Relaxed surfaces of ZrVGe (P4/nmm)

Miller indices refer to the conventional cell with roughly a = 3.7 Å, c = 7.2 Å. A slab's termination, or an adsorbate's site, needn't be the most stable one. Unless it was free, the lattice is the bulk crystal's, which may come from another functional.

A (001) slab (4 Ge, 4 V and 4 Zr atoms), relaxed in r2SCAN:
12
Lattice="3.7277 0 0 0 3.7277 0 0 0 27.6281" pbc="T T F"
Zr 2.796 2.796 7.731
Ge 0.932 0.932 8.3
V 2.796 0.932 10.127
V 0.932 2.796 10.127
Ge 2.796 2.796 11.951
Zr 0.932 0.932 12.804
Zr 2.796 2.796 14.825
Ge 0.932 0.932 15.677
V 2.796 0.932 17.501
V 0.932 2.796 17.501
Ge 2.796 2.796 19.328
Zr 0.932 0.932 19.897

A (111) slab (20 Ge, 20 V and 20 Zr atoms, net moment 2 μB), relaxed in r2SCAN:
60
Lattice="5.2717 0 0 0 15.5875 0 0 0 26.1692" pbc="T T F"
Ge 2.616 2.209 7.376
Ge 0.02 10.003 7.376
Zr 5.259 2.833 7.86
Zr 2.648 10.627 7.86
V 1.265 0.055 8.235
V 3.964 0.063 8.235
V 1.371 7.849 8.235
V 3.944 7.857 8.235
Zr 2.65 4.843 8.504
Ge 0.007 5.615 8.527
Zr 5.258 12.637 8.504
Ge 2.629 13.409 8.527
Ge 5.265 1.304 10.075
Ge 2.642 9.097 10.075
Zr 2.629 2.049 10.233
Zr 0.007 9.843 10.233
V 1.305 6.89 10.596
V 3.959 6.889 10.594
V 1.331 14.684 10.596
V 3.948 14.683 10.594
Zr 5.269 4.009 10.915
Zr 2.638 11.802 10.915
Ge 2.632 4.732 11.216
Ge 0.004 12.526 11.216
Ge 2.638 0.38 12.466
Ge 5.269 8.174 12.466
Zr 0.002 1.155 12.773
Zr 2.634 8.949 12.773
V 1.31 6.011 13.085
V 3.947 6.011 13.085
V 1.326 13.805 13.085
V 3.96 13.805 13.085
Zr 2.634 3.073 13.396
Zr 0.002 10.867 13.396
Ge 5.269 3.848 13.703
Ge 2.638 11.642 13.703
Ge 2.632 7.29 14.953
Ge 0.004 15.083 14.953
Zr 2.638 0.219 15.254
Zr 5.269 8.013 15.254
V 1.305 5.131 15.573
V 3.959 5.133 15.575
V 1.331 12.925 15.573
V 3.948 12.927 15.575
Zr 0.007 2.179 15.936
Zr 2.629 9.972 15.936
Ge 2.642 2.924 16.094
Ge 5.265 10.718 16.094
Ge 0.007 6.407 17.642
Ge 2.629 14.201 17.642
Zr 2.65 7.179 17.665
Zr 5.258 14.973 17.665
V 1.371 4.173 17.934
V 3.944 4.165 17.934
V 1.265 11.967 17.934
V 3.964 11.959 17.934
Zr 2.648 1.395 18.309
Zr 5.259 9.189 18.309
Ge 0.02 2.019 18.793
Ge 2.616 9.812 18.793
